Relaxed structures: amorphous Hf74Y15Si11 oxynitride with 20% N

A learned potential made each cell by melting and quenching, and DFT then relaxed it at 0 K.

A cell of the glass, with its volume free (Hf27N13O50Si4Y5), relaxed in r2SCAN+rVV10:
99
Lattice="10.8404 0 0 0 10.8404 0 0 0 10.8404" pbc="T T T"
O 6.767 7.062 0.143
N 4.936 2.032 0.25
O 8.774 8.476 0.358
O 1.251 8.088 0.53
N 4.476 4.672 0.628
Hf 1.044 1.02 0.654
O 2.007 5.651 0.781
Y 4.16 9.21 0.805
O 7.985 1.257 0.98
O 7.026 4.293 1.048
Si 3.611 6.043 0.978
O 9.727 4.69 1.126
O 10.615 10.371 1.213
O 2.568 10.687 1.391
Y 8.407 6.366 1.642
Y 7.586 10.042 1.605
Hf 5.111 3.183 2.11
Y 8.564 3.207 2.174
Hf 1.311 7.008 2.291
O 3.612 7.052 2.309
O 1.232 2.086 2.455
O 5.682 9.265 2.453
O 10.146 7.445 2.616
O 4.354 1.328 2.992
O 6.599 6.47 3.066
O 3.62 4.003 3.17
O 0.875 5.298 3.173
O 9.051 10.404 3.227
Hf 2.508 0.472 3.328
O 7.03 0.847 3.432
O 6.562 3.55 3.476
O 8.89 5.078 3.69
Hf 1.812 3.537 3.758
Hf 5.265 7.738 3.945
Hf 10.328 9.017 3.872
Si 8.44 0.703 4.225
O 9.242 2.135 4.196
N 1.306 7.916 4.179
N 3.542 9.703 4.17
Hf 5.371 0.054 4.268
O 0.718 10.619 4.29
Hf 7.059 5.102 4.684
Hf 10.471 6.031 4.761
N 2.328 1.842 4.995
O 6.258 9.231 5.018
Si 2.626 8.559 5.081
N 9.334 8.041 5.339
N 0.575 4.152 5.371
O 3.726 7.364 5.392
N 6.2 6.75 5.562
O 8.422 0.009 5.659
O 5.268 1.198 5.833
Hf 9.672 3.27 5.965
Hf 1.002 0.58 6.109
O 8.755 5.143 6.178
O 5.973 4.301 6.328
Hf 3.759 2.256 6.445
O 2.007 9.349 6.447
O 3.321 4.214 6.491
Hf 7.318 8.226 6.459
O 7.972 2.388 6.745
N 0.342 6.437 6.735
O 10.44 1.723 6.874
Hf 4.826 6.099 7.091
Hf 10.521 8.292 7.089
Hf 1.508 4.878 7.169
O 10.549 10.287 7.341
O 2.48 0.98 7.507
Hf 8.661 0.537 7.592
O 7.221 9.895 7.843
O 2.955 6.623 7.888
Hf 6.692 3.337 7.974
O 10.583 4.043 7.99
Hf 9.337 5.685 8.199
N 6.092 7.367 8.159
N 8.92 7.792 8.213
O 4.75 2.181 8.379
Hf 2.338 10.049 8.485
O 5.042 4.661 8.788
O 1.05 8.443 8.831
N 7.787 4.683 9.04
N 7.499 1.653 9.177
O 2.143 4.656 9.189
Hf 7.272 8.42 9.446
O 3.963 10.196 9.533
Hf 1.917 6.744 9.633
Hf 5.598 0.794 9.715
O 10.759 6.143 9.669
O 9.188 10.701 9.674
O 1.097 10.753 9.808
Hf 3.738 3.36 9.955
Hf 6.272 5.309 10.329
Si 8.688 1.297 10.355
Y 0.279 4.071 10.422
Hf 10.565 9.183 10.504
O 2.011 2.563 10.613
O 3.787 7.181 10.609
O 6.264 9.895 10.644
O 10.087 2.101 10.705

A cell of the glass, with its volume free (Hf26N12O51Si4Y6), relaxed in r2SCAN+rVV10:
99
Lattice="10.8659 0 0 0 10.8659 0 0 0 10.8659" pbc="T T T"
O 5.966 8.356 0.002
O 9.809 1.319 0.288
O 6.453 4.377 0.283
O 4.407 6.364 0.305
Hf 0.197 2.962 0.694
O 10.531 6.374 0.658
O 8.761 8.981 0.7
Si 5.733 2.962 0.755
Hf 6.303 6.359 0.804
O 3.566 9.545 0.801
O 1.602 1.581 0.983
O 9.263 4.047 1.2
Y 5.632 10.388 1.169
O 0.766 9.097 1.334
Hf 3.191 5.168 1.385
O 6.887 2.082 1.527
N 4.417 3.418 1.77
O 2.17 6.844 1.909
Y 10.823 0.107 2.005
O 1.32 4.251 1.983
Hf 3.198 1.614 2.247
Hf 2.546 8.886 2.336
Hf 0.298 6.179 2.55
Hf 8.296 8.696 2.614
O 10.325 2.28 2.685
Hf 8.275 2.918 2.682
N 6.717 7.112 2.736
O 4.803 0.652 2.822
O 6.844 10.032 2.89
O 4.469 5.739 3.091
O 4.271 8.401 3.242
N 2.018 10.817 3.172
N 9.52 7.167 3.253
N 7.185 4.336 3.614
Si 5.208 7.151 3.604
O 9.663 9.945 3.625
Hf 5.144 3.81 3.812
N 2.94 2.709 3.905
Hf 0.91 3.061 3.924
O 8.066 1.381 3.987
O 10.729 4.799 4.043
O 1.16 7.2 4.221
Hf 6.134 0.347 4.419
Hf 8.033 6.185 4.378
Si 1.671 0.145 4.817
O 0.343 1.166 4.919
Hf 10.447 8.433 4.88
O 5.632 2.181 5.039
O 7.84 8.188 5.017
O 5.436 7.084 5.236
O 1.416 9.503 5.4
Hf 9.176 0.8 5.6
O 1.448 3.667 5.737
N 4.534 4.385 5.689
Hf 0.909 5.712 5.724
O 5.047 9.972 5.674
O 2.739 0.732 5.94
O 7.471 10.674 5.92
N 10.018 6.81 5.955
Hf 3.281 2.795 6.123
O 8.834 2.704 6.241
O 7.545 5.42 6.23
O 9.957 9.818 6.442
Hf 6.544 8.809 6.491
Y 6.711 3.452 6.838
Hf 4.372 6.065 6.844
Y 3.146 9.584 6.968
N 2.364 6.224 7.105
O 10.807 4.799 7.294
Hf 8.929 6.199 7.486
O 4.732 7.978 7.64
O 4.806 2.193 7.658
Hf 9.958 3.139 7.933
O 7.705 7.696 7.936
Si 10.558 10.245 7.908
N 10.147 1.028 7.989
O 2.548 3.495 8.002
O 6.718 9.9 8.249
O 5.181 4.94 8.346
O 1.092 9.571 8.332
O 7.459 1.897 8.583
O 8.469 4.413 8.569
Hf 5.621 0.704 8.835
O 4.054 10.325 8.848
Hf 1.413 5.378 8.855
O 10.301 6.523 9.042
O 9.501 9.671 9.144
Hf 4.1 3.513 9.212
Hf 8.719 0.761 9.621
Hf 7.615 8.711 9.743
N 10.84 3.854 9.755
O 2.012 7.12 9.759
Y 3.912 8.217 9.881
Y 0.202 8.214 10.301
N 5.006 1.967 10.424
O 2.716 4.505 10.359
Hf 9.286 5.206 10.423
O 7.836 6.666 10.417
O 7.071 10.766 10.417

A cell of the glass, with its volume free (Hf27N13O50Si4Y5), relaxed in r2SCAN+rVV10:
99
Lattice="10.7325 0 0 0 10.7325 0 0 0 10.7325" pbc="T T T"
N 5.397 6.607 0.06
Hf 3.276 5.384 0.165
Y 9.754 7.591 0.241
Hf 7.569 10.263 0.289
O 1.876 3.902 0.374
Hf 6.343 4.702 0.607
N 4.59 3.712 0.738
Y 2.865 8.584 0.882
O 9.444 0.392 0.971
O 8.047 5.921 0.994
O 9.863 3.248 1.183
O 0.589 8.984 1.153
O 1.123 1.158 1.293
Hf 2.819 2.238 1.327
O 0.017 6.102 1.626
Hf 5.935 1.833 1.674
Hf 6.541 7.401 1.664
N 8.145 8.736 1.676
O 2.908 6.465 1.936
O 7.016 3.501 2.254
Hf 9.314 4.883 2.31
N 6.785 0.142 2.423
O 4.209 1.25 2.483
Hf 10.14 1.544 2.531
O 4.922 8.283 2.464
O 5.839 5.77 2.702
O 2.624 9.633 2.734
O 2.404 3.033 3.053
Si 7.964 9.753 3.06
Hf 0.629 9.521 3.157
Hf 1.346 6.135 3.271
N 9.386 10.491 3.598
O 0.191 4.572 3.712
Y 4.721 10.202 3.657
Hf 4.296 6.799 3.845
O 10.716 7.632 3.818
N 0.8 0.884 4.017
N 8.389 5.469 4.001
O 9.146 2.486 4.071
O 3.078 5.101 4.236
O 7.3 8.737 4.213
Si 3.194 3.508 4.352
Hf 6.708 4.503 4.353
O 4.785 3.08 4.531
O 2.479 7.367 4.462
O 4.81 8.414 5.189
O 1.272 9.365 5.159
Si 1.656 0.238 5.269
N 5.611 5.974 5.315
Hf 9.698 4.29 5.35
O 3.276 0.2 5.464
O 5.819 0.569 5.486
Hf 9.702 0.906 5.503
O 2.6 2.93 5.791
Hf 6.699 7.741 5.83
Hf 10.372 7.775 5.85
O 7.798 4.231 6.235
O 9.633 9.636 6.256
Hf 4.403 1.848 6.35
O 10.429 2.703 6.362
Y 2.926 8.485 6.405
N 10.438 5.758 6.594
O 0.913 0.578 6.685
Si 6.625 0.296 6.874
O 8.504 7.517 6.864
N 8.177 0.932 6.975
O 2.964 6.337 7.091
O 5.14 3.524 7.185
Hf 4.7 5.435 7.169
O 6.716 9.396 7.183
O 0.955 8.011 7.33
Hf 1.365 2.388 7.569
O 6.182 6.635 7.816
Y 8.423 5.481 8.016
N 5.768 1.117 8.124
N 3.245 1.689 8.137
Hf 8.785 9.485 8.087
Hf 1.172 6.203 8.181
O 4.199 8.955 8.234
O 1.272 4.174 8.469
Hf 7.766 2.018 8.793
O 9.122 3.476 8.915
O 3.933 4.784 9.038
Hf 4.003 0.004 9.205
Hf 4.732 2.942 9.271
Hf 5.801 8.04 9.302
O 8.684 0.32 9.402
O 0.481 1.822 9.389
O 10.352 9.133 9.363
O 6.63 3.881 9.463
O 10.215 5.827 9.515
N 7.732 8.456 9.709
O 2.181 6.815 9.975
Hf 0.012 3.78 10.101
O 2.308 10.184 10.127
Hf 0.305 0.013 10.429
O 5.416 9.695 10.521
O 4.229 1.435 10.659
O 6.916 1.549 10.675

A cell of the glass, with its volume free (Hf28N13O52Si4Y5), relaxed in r2SCAN+rVV10:
102
Lattice="10.896 0 0 0 10.896 0 0 0 10.896" pbc="T T T"
O 6.673 10.198 0.034
O 3.372 2.373 0.206
Hf 9.604 5.793 0.153
O 5.855 1.878 0.426
O 5.897 4.717 0.526
Hf 7.395 3.153 0.626
Y 1.515 3.652 0.567
N 9.441 9.559 0.624
O 1.108 10.646 0.593
Y 10.145 0.936 0.75
O 4.461 7.967 1.03
N 3.774 10.594 1.036
O 8.041 6.334 1.344
Hf 5.989 6.671 1.299
O 1.702 8.007 1.323
Hf 4.603 1.379 1.908
O 0.325 2.455 1.909
N 10.572 5.905 1.905
O 8.155 1.589 2.037
O 2.631 4.918 1.981
Hf 2.947 9.221 2.443
Y 8.076 10.011 2.504
Hf 1.426 6.465 2.648
O 7.91 3.995 2.736
O 6.776 8.114 2.698
O 2.843 1.99 2.818
O 5.127 3.205 2.849
O 10.225 0.007 2.927
O 5.78 0.252 3.195
O 5.439 5.865 3.157
Hf 9.002 6.476 3.224
Si 8.38 2.527 3.341
Hf 0.9 1.471 3.531
O 1.813 10.505 3.475
Hf 3.213 3.829 3.578
O 9.276 8.398 3.633
N 3.943 8.309 4.003
O 9.791 2.386 4.074
N 1.232 7.941 4.091
Hf 6.274 4.304 4.219
Hf 10.876 9.527 4.32
O 2.168 5.54 4.391
Hf 5.748 7.631 4.413
O 7.225 2.405 4.547
O 1.584 3.069 4.713
O 10.133 5.632 4.748
O 7.557 5.972 4.679
Hf 6.218 0.424 5.093
O 4.509 3.914 5.149
N 8.224 0.06 5.153
O 0.332 0.585 5.4
Hf 2.679 7.444 5.449
O 6.307 9.229 5.597
Hf 0.819 4.571 5.845
Hf 9.348 1.623 5.985
O 5.045 6.603 6.103
O 9.805 3.617 6.35
O 4.789 0.917 6.422
Hf 8.79 5.52 6.391
N 10.278 9.242 6.358
O 6.743 4.357 6.533
Hf 8.186 9.373 6.559
N 2.58 5.7 6.845
Hf 4.35 4.748 6.956
N 2.091 8.802 6.996
O 10.781 5.988 7.23
N 8.376 7.376 7.284
Hf 0.781 10.669 7.257
O 7.781 2.03 7.388
O 10.283 1.138 7.71
O 1.074 3.692 7.705
Si 4.049 1.231 7.84
Hf 10.505 7.851 7.84
Si 7.287 3.529 7.896
O 2.434 0.82 8.014
O 4.079 2.908 8.003
Y 6.11 7.139 8.109
O 8.487 4.592 8.287
N 7.684 10.073 8.39
Si 2.676 8.459 8.536
O 5.227 5.306 8.671
Hf 1.673 5.357 8.671
O 4.273 8.156 8.763
Y 10.167 3.021 8.851
O 0.078 9.642 8.928
N 4.697 0.444 9.211
O 1.505 7.396 9.166
N 6.541 3.052 9.304
Hf 6.821 0.89 9.387
O 2.586 9.534 9.783
O 9.75 7.481 9.851
O 2.981 4.726 9.961
O 0.265 4.891 10.049
O 0.802 1.942 10.147
Hf 4.731 3.663 10.061
Hf 8.132 8.965 10.063
Hf 2.489 0.69 10.292
O 8.483 1.548 10.332
O 6.579 7.635 10.274
Hf 4.782 9.424 10.523
Hf 0.431 8.917 10.822
O 9.071 3.91 10.881

A cell of the glass, with its volume free (Hf26N12O51Si4Y6), relaxed in r2SCAN+rVV10:
99
Lattice="10.7512 0 0 0 10.7512 0 0 0 10.7512" pbc="T T T"
O 6.071 4.27 0.056
O 6.975 10.163 0.411
O 4.185 10.331 0.358
N 3.442 4.772 0.454
Y 7.142 7.749 0.457
Hf 5.629 1.028 0.676
Hf 2.335 0.659 0.787
O 0.61 7.878 0.764
O 8.503 5.949 0.945
O 3.318 7.989 0.867
Hf 2.045 6.345 1.016
O 0.448 10.676 1.138
O 3.941 2.006 1.207
Hf 7.605 3.742 1.392
O 9.128 8.931 1.643
O 7.18 1.813 1.718
O 0.291 5.478 1.717
O 1.455 2.364 1.768
O 9.739 3.31 1.811
Hf 9.859 7.067 2.126
Hf 3.477 3.714 2.277
O 6.317 8.312 2.376
Hf 4.283 9.001 2.386
O 2.596 10.262 2.499
Si 0.05 2.406 2.637
Y 7.706 10.368 2.617
O 5.418 0.001 2.738
O 5.47 4.1 2.669
O 2.693 5.485 2.814
Hf 0.528 9.957 3.032
O 10.035 1.02 3.174
O 7.886 4.132 3.381
O 0.646 7.952 3.407
O 4.16 7.561 3.742
N 8.909 6.596 3.872
O 3.152 2.757 4.014
Si 6.394 3.884 3.989
O 0.42 3 4.148
Y 6.502 7.139 4.283
O 9.493 9.55 4.33
O 6.28 2.368 4.523
Hf 9.665 4.691 4.505
Y 4.386 1.024 4.553
O 0.773 5.509 4.578
Hf 2.598 6.467 4.648
O 1.238 0.039 4.717
O 6.964 9.293 5.014
O 6.266 5.036 5.094
Hf 10.37 7.405 5.233
O 3.984 9.759 5.292
Hf 10.429 1.16 5.533
O 9.01 3.04 5.548
Si 8.464 9.652 5.624
Hf 2.131 3.42 5.704
N 3.435 5.057 5.775
N 1.502 7.617 6.097
N 8.566 0.418 6.263
Hf 7.338 2.075 6.305
O 3.249 1.866 6.444
N 9.725 5.663 6.388
O 5.573 7.283 6.36
O 8.975 8.352 6.447
O 5.748 0.637 6.462
Y 2.17 9.674 6.534
Hf 5.458 9.295 6.649
N 0.565 2.421 6.863
Hf 5.164 5.243 6.945
O 0.376 10.683 7.128
N 5.788 3.141 7.266
Hf 10.055 3.959 7.534
O 1.484 4.619 7.576
Hf 4.584 1.57 7.964
O 8.43 2.745 7.96
Hf 1.298 6.652 8.054
Y 8.557 7.015 8.115
O 6.852 9.313 8.081
O 4.098 10.09 8.065
O 6.932 5.476 8.184
O 2.949 7.63 8.452
Hf 0.687 1.172 8.665
O 10.747 7.966 8.717
N 4.253 4.78 8.762
Hf 6.93 3.604 8.992
O 9.599 5.323 9.001
O 2.768 1.914 9.243
Hf 7.725 10.587 9.306
Hf 2.427 4.023 9.406
O 9.697 0.322 9.483
N 6.19 1.419 9.46
O 0.353 3.049 9.582
Hf 3.339 9.053 9.733
N 1.699 10.226 9.731
O 8.568 8.631 9.791
N 1.256 5.614 10.014
Si 4.798 5.276 10.305
Hf 10.523 9.237 10.348
O 8.475 3.465 10.415
O 5.402 6.782 10.416
Hf 10.259 4.566 10.741

A cell of the glass, with its volume free (Hf27N13O50Si4Y5), relaxed in r2SCAN+rVV10:
99
Lattice="10.8455 0 0 0 10.8455 0 0 0 10.8455" pbc="T T T"
O 10.41 1.913 0.044
Hf 5.483 5.971 0.128
Y 0.951 10.844 0.102
O 3.854 7.415 0.309
Si 7.133 8.758 0.257
Y 2.858 3.178 0.391
O 0.454 5.966 0.42
O 4.732 1.702 0.783
Hf 10.042 7.424 0.849
Hf 10.234 4.068 0.97
O 7.986 7.646 1.114
O 3.086 9.743 1.079
O 6.088 9.558 1.237
Hf 8.65 1.087 1.269
O 4.636 4.527 1.431
O 2.073 1.36 1.634
O 1.108 3.853 1.918
N 10.117 10.724 1.902
Hf 3.803 0.543 2.069
O 9.425 5.712 2.137
N 9.228 2.806 2.16
Hf 3.902 8.008 2.23
N 5.634 6.746 2.332
O 0.087 7.905 2.58
N 7.171 1.074 2.814
Si 5.353 5.083 2.821
Hf 7.736 6.618 2.984
Y 0.424 1.9 3.186
O 2.769 6.851 3.308
O 4.393 9.714 3.322
N 6.91 4.622 3.358
Hf 6.501 10.11 3.37
Y 0.659 5.839 3.492
Hf 10.181 9.504 3.497
N 7.996 8.764 3.567
Hf 7.979 2.713 3.794
O 3.641 1.291 3.896
O 4.513 4.886 4.212
N 0.83 10.651 4.251
O 10.397 4.155 4.482
O 9.506 1.642 4.642
O 7.761 6.602 5.013
Hf 2.68 10.508 5.058
O 2.036 4.879 5.175
O 1.35 2.104 5.312
O 0.049 7.062 5.259
Y 3.564 2.93 5.355
Hf 3.352 6.552 5.378
O 6.324 10.108 5.415
Hf 6.413 5.042 5.566
N 2.859 8.543 5.554
O 9.467 9.774 5.569
N 7.139 3.109 5.702
Hf 7.869 8.589 5.709
O 5.287 6.931 5.947
Hf 10.464 0.611 6.018
Hf 0.531 3.876 6.126
O 4.762 4.345 6.632
N 3.736 0.711 6.669
Si 10.486 6.917 6.803
O 1.33 10.48 6.863
Si 7.487 2.254 7.07
O 8.641 1.094 7.175
O 9.104 7.763 7.172
O 2.454 3.239 7.314
Hf 5.388 10.499 7.299
N 10.388 5.301 7.424
O 2.784 6.394 7.367
O 0.122 2.185 7.525
O 7.1 5.753 7.463
Hf 2.294 8.643 7.523
O 6.945 8.956 7.563
O 6.195 1.545 7.812
Hf 2.117 1.296 7.883
Hf 5.762 7.357 7.897
N 0.544 7.696 8.099
N 4.319 8.773 8.077
O 8.102 3.257 8.247
Hf 3.628 4.638 8.25
Hf 8.409 5.21 8.841
O 10.322 0.005 8.931
Hf 9.712 8.92 8.929
Hf 9.583 1.956 9.06
O 4.83 6.014 9.111
Hf 0.58 5.852 9.227
O 2.332 9.846 9.306
O 5.204 10.813 9.49
O 4.594 3.384 9.574
O 2.148 4.7 9.681
O 9.374 6.847 9.698
O 2.198 1.638 9.793
O 10.023 4.15 9.754
Hf 5.804 1.82 9.904
O 6.167 7.894 10.093
Hf 4.066 9.235 10.088
O 7.77 1.629 10.294
O 8.222 9.578 10.261
O 7.197 5.138 10.439
O 0.045 8.811 10.572
